Computed properties of SrZn5Bi4 (P-3m1)

SrZn5Bi4 was built from SrMg5Bi4 (P-3m1; itself a constructed crystal) by replacing Mg by Zn.

The geometry is from r2SCAN (VASP, 450 eV cutoff) under symmetry constraints. Values from PBEsol (VASP) and the machine-learned potential SevenNet-l3i5 follow a separate relaxation.

Computing times, on virtual CPUs of a shared Intel Xeon server
Method | k-points | One run
r2SCAN (VASP) | 8×8×2 | 3.6 min on 8 CPUs
PBEsol (VASP) | 8×8×2 | 4.7 min on 1 CPU
mTASK (VASP) | 8×8×2 | 29 min on 4 CPUs
HSE06 (VASP) | 8×8×2 | 22 min on 16 CPUs
SevenNet-l3i5 | n/a | under 1 s on 1 CPU
One run is the wall time to compute the 10-atom cell from scratch, at fixed geometry with those k-points, plus any analysis of its bands, orbitals and charges, which differs between methods. HSE06 (VASP) takes its exact exchange from every second k-point along each axis.

A machine-learned potential finds that this structure, once disturbed, distorts and gains at least 29 meV per atom. The density of states is a broadened average over interpolated bands, and can be 20% or more from the value at the Fermi level itself.

Trigonal, P-3m1 (No. 164), with a = 4.480 Å, c = 15.392 Å
Zn 1b (0, 0, 1/2), 2d (1/3, 2/3, 0.2089), 2d (2/3, 1/3, 0.3209)
Sr 1a (0, 0, 0)
Bi 2d (1/3, 2/3, 0.3956), 2d (2/3, 1/3, 0.1405)

At 0 K, SevenNet-l3i5 finds it unstable against strain.

Property | r2SCAN | PBEsol | SevenNet-l3i5
Formation energy (eV/atom) | −0.096 | −0.035 | −0.093
Volume per atom (Å³) | 26.75 | 26.06 | 27.96
Density of states at E_F (states/eV per atom) | 0.23 | 0.26 | n/a

It has no band gap in r2SCAN. It has none in HSE06 either.